Relaxed structures: F-43m ZnTe(110) on Pbcm PbO(100)

4 cells of ZnTe(110) on 4 of PbO(100), with [1-1-2] along [01-1]; the film is strained by +2.1% and −2.8% in the plane and +0.4% along its normal. The learned potential PET-MAD placed the film on the substrate, for up to three pairs of terminations. DFT then relaxed up to 6 Å on each side of the interface, with the rest of the substrate held and the rest of the film rigid, and the same atoms of each slab alone.

The interface (64 O, 64 Pb, 36 Te and 36 Zn atoms), relaxed in r2SCAN+rVV10:
200
Lattice="4.724 5.5022 0 -9.448 11.0045 0 0 0 56" pbc="T T F"
Pb -1.169 2.788 7.234
Pb -3.531 5.42 7.232
Pb 1.193 5.42 7.232
Pb -5.893 8.29 7.234
Pb -1.169 8.29 7.234
Pb -8.255 10.922 7.232
Pb -3.531 10.922 7.232
Pb -5.893 13.792 7.234
O 1.194 3.232 7.797
O -1.169 4.978 7.796
O 3.555 4.978 7.796
O -3.53 8.734 7.797
O 1.194 8.734 7.797
O -5.893 10.48 7.796
O -1.169 10.48 7.796
O -3.53 14.236 7.797
O -1.167 2.225 9.39
O -3.532 5.987 9.387
O 1.192 5.987 9.387
O -5.891 7.727 9.39
O -1.167 7.727 9.39
O -8.256 11.49 9.387
O -3.532 11.49 9.387
O -5.891 13.229 9.39
Pb 1.196 2.67 9.955
Pb -1.167 5.541 9.951
Pb 3.558 5.541 9.951
Pb -3.528 8.172 9.955
Pb 1.196 8.172 9.955
Pb -5.891 11.043 9.951
Pb -1.166 11.043 9.951
Pb -3.528 13.675 9.955
Pb -1.181 2.809 13.163
Pb -3.543 5.444 13.163
Pb 1.181 5.444 13.163
Pb -5.905 8.311 13.163
Pb -1.181 8.311 13.163
Pb -8.267 10.947 13.163
Pb -3.543 10.947 13.163
Pb -5.905 13.813 13.163
O 1.181 3.254 13.733
O -1.181 4.999 13.733
O 3.543 4.999 13.733
O -3.543 8.756 13.733
O 1.181 8.756 13.733
O -5.905 10.502 13.733
O -1.181 10.502 13.733
O -3.543 14.258 13.733
O -1.181 2.248 15.325
O -3.543 6.005 15.325
O 1.181 6.005 15.325
O -5.905 7.75 15.325
O -1.181 7.751 15.325
O -8.267 11.507 15.325
O -3.543 11.507 15.325
O -5.905 13.253 15.325
Pb 1.181 2.693 15.895
Pb -1.181 5.56 15.895
Pb 3.543 5.56 15.895
Pb -3.543 8.195 15.895
Pb 1.181 8.195 15.895
Pb -5.905 11.062 15.895
Pb -1.181 11.062 15.895
Pb -3.543 13.698 15.895
Pb -1.181 2.809 19.078
Pb -3.543 5.444 19.078
Pb 1.181 5.444 19.078
Pb -5.905 8.311 19.078
Pb -1.181 8.311 19.078
Pb -8.267 10.947 19.078
Pb -3.543 10.947 19.078
Pb -5.905 13.813 19.078
O 1.181 3.254 19.648
O -1.181 4.999 19.648
O 3.543 4.999 19.648
O -3.543 8.756 19.648
O 1.181 8.756 19.648
O -5.905 10.502 19.648
O -1.181 10.502 19.648
O -3.543 14.258 19.648
O -1.181 2.248 21.24
O -3.543 6.005 21.24
O 1.181 6.005 21.24
O -5.905 7.75 21.24
O -1.181 7.751 21.24
O -8.267 11.507 21.24
O -3.543 11.507 21.24
O -5.905 13.253 21.24
Pb 1.181 2.693 21.81
Pb -1.181 5.56 21.81
Pb 3.543 5.56 21.81
Pb -3.543 8.195 21.81
Pb 1.181 8.195 21.81
Pb -5.905 11.062 21.81
Pb -1.181 11.062 21.81
Pb -3.543 13.698 21.81
Pb -1.192 2.858 25.021
Pb -3.55 5.487 25.039
Pb 1.163 5.488 25.026
Pb -5.919 8.37 25.04
Pb -1.19 8.365 25.021
Pb -8.272 10.999 25.019
Pb -3.555 10.993 25.027
Pb -5.909 13.873 25.03
O 1.179 3.304 25.581
O -1.192 5.032 25.629
O 3.529 5.057 25.586
O -3.557 8.813 25.613
O 1.166 8.799 25.581
O -1.188 10.547 25.599
O -5.915 10.562 25.584
O -3.548 14.33 25.63
O -1.2 2.287 27.175
O -3.556 6.04 27.194
O 1.176 6.042 27.181
O -5.908 7.813 27.194
O -1.184 7.785 27.174
O -8.274 11.579 27.17
O -3.561 11.575 27.177
O -5.921 13.326 27.187
Pb 1.16 2.764 27.74
Pb 3.545 5.607 27.733
Pb -3.542 8.225 27.75
Pb 1.171 8.239 27.735
Pb -5.929 11.129 27.737
Pb -1.208 11.121 27.75
Pb -1.181 5.612 27.77
Pb -3.556 13.748 27.771
Te -4.085 4.918 31.138
Te 1.762 6.289 31.127
Te -5.331 9.015 31.148
Te -6.454 13.146 31.113
Zn -2.323 3.178 31.833
Zn 3.559 4.56 31.783
Zn -3.525 7.321 31.847
Zn -4.696 11.407 31.838
Zn 0.469 6.042 33.394
Zn -6.632 8.786 33.403
Zn -0.681 10.174 33.388
Zn -7.772 12.905 33.374
Te -0.401 3.57 33.502
Te -1.596 7.717 33.508
Te -8.706 10.455 33.485
Te -2.779 11.816 33.508
Zn -1.915 3.277 35.647
Zn 3.981 4.656 35.647
Te -3.981 4.945 35.615
Te 1.913 6.32 35.611
Te -5.179 9.067 35.613
Te -6.351 13.194 35.606
Zn -3.104 7.411 35.652
Zn -4.286 11.527 35.654
Zn 1.633 1.902 37.788
Te -0.43 3.571 37.788
Zn 0.452 6.029 37.788
Te -1.611 7.697 37.788
Zn -6.634 8.78 37.788
Zn -0.729 10.156 37.788
Te -8.697 10.448 37.788
Te -2.792 11.824 37.788
Zn -1.91 3.278 39.948
Zn 3.995 4.653 39.948
Te -3.973 4.946 39.948
Te 1.932 6.322 39.948
Zn -3.091 7.405 39.948
Te -5.154 9.073 39.948
Zn -4.272 11.531 39.948
Te -6.335 13.2 39.948
Zn 1.633 1.902 42.108
Te -0.43 3.571 42.107
Zn 0.452 6.029 42.108
Te -1.611 7.697 42.107
Zn -6.634 8.78 42.108
Zn -0.729 10.156 42.108
Te -8.697 10.448 42.107
Te -2.792 11.824 42.107
Zn -1.921 3.278 44.236
Zn 3.984 4.654 44.236
Zn -3.102 7.405 44.236
Zn -4.283 11.532 44.236
Te -3.986 4.944 44.28
Te 1.919 6.32 44.28
Te -5.168 9.071 44.28
Te -6.348 13.197 44.28
Te -0.422 3.582 46.387
Te -1.603 7.709 46.387
Te -8.689 10.46 46.387
Te -2.784 11.835 46.387
Zn 0.472 6.041 46.5
Zn -6.614 8.792 46.5
Zn -0.709 10.167 46.5
Zn -7.795 12.918 46.5
Zn -2.367 3.187 48.034
Zn 3.538 4.562 48.034
Zn -3.548 7.313 48.034
Zn -4.729 11.44 48.034
Te -4.129 4.919 48.768
Te 1.776 6.294 48.768
Te -5.31 9.045 48.768
Te -6.491 13.172 48.768

The strained slab of F-43m ZnTe(110) alone (36 Te and 36 Zn atoms), relaxed in r2SCAN+rVV10:
72
Lattice="4.724 5.5022 0 -9.448 11.0045 0 0 0 30.72" pbc="T T F"
Te -4.135 4.92 6.54
Te 1.772 6.295 6.54
Te -5.316 9.047 6.541
Te -6.496 13.173 6.541
Zn -2.375 3.187 7.274
Zn 3.531 4.562 7.274
Zn -3.556 7.314 7.275
Zn -4.737 11.439 7.275
Zn 0.468 6.041 8.809
Zn -6.619 8.793 8.809
Zn -0.713 10.168 8.809
Zn -7.8 12.918 8.809
Te -0.428 3.581 8.922
Te -1.608 7.709 8.922
Te -8.695 10.46 8.922
Te -2.789 11.836 8.922
Te -3.989 4.948 11.027
Te 1.915 6.323 11.027
Te -5.171 9.074 11.026
Te -6.351 13.2 11.027
Zn -1.925 3.28 11.072
Zn 3.98 4.655 11.073
Zn -3.106 7.408 11.072
Zn -4.287 11.534 11.073
Zn 1.633 1.905 13.201
Te -0.429 3.573 13.201
Zn 0.453 6.031 13.201
Te -1.61 7.7 13.201
Zn -6.634 8.782 13.201
Zn -0.728 10.158 13.201
Te -8.696 10.451 13.201
Te -2.791 11.826 13.201
Zn -1.909 3.28 15.361
Zn 3.995 4.656 15.361
Te -3.972 4.949 15.36
Te 1.933 6.324 15.36
Zn -3.091 7.407 15.361
Te -5.153 9.075 15.36
Zn -4.271 11.534 15.361
Te -6.334 13.202 15.36
Zn 1.633 1.905 17.521
Te -0.429 3.573 17.52
Zn 0.453 6.031 17.521
Te -1.61 7.7 17.52
Zn -6.634 8.782 17.521
Zn -0.728 10.158 17.521
Te -8.696 10.451 17.52
Te -2.791 11.826 17.52
Zn -1.92 3.281 19.649
Zn 3.985 4.656 19.649
Zn -3.101 7.407 19.649
Zn -4.282 11.534 19.649
Te -3.986 4.946 19.693
Te 1.919 6.322 19.693
Te -5.167 9.073 19.693
Te -6.348 13.2 19.693
Te -0.422 3.584 21.8
Te -1.603 7.711 21.8
Te -8.689 10.462 21.8
Te -2.784 11.838 21.8
Zn 0.472 6.043 21.913
Zn -6.613 8.794 21.913
Zn -0.708 10.17 21.913
Zn -7.795 12.921 21.913
Zn -2.366 3.189 23.447
Zn 3.539 4.565 23.447
Zn -3.547 7.316 23.447
Zn -4.728 11.442 23.447
Te -4.128 4.921 24.18
Te 1.776 6.296 24.18
Te -5.309 9.048 24.18
Te -6.49 13.174 24.18
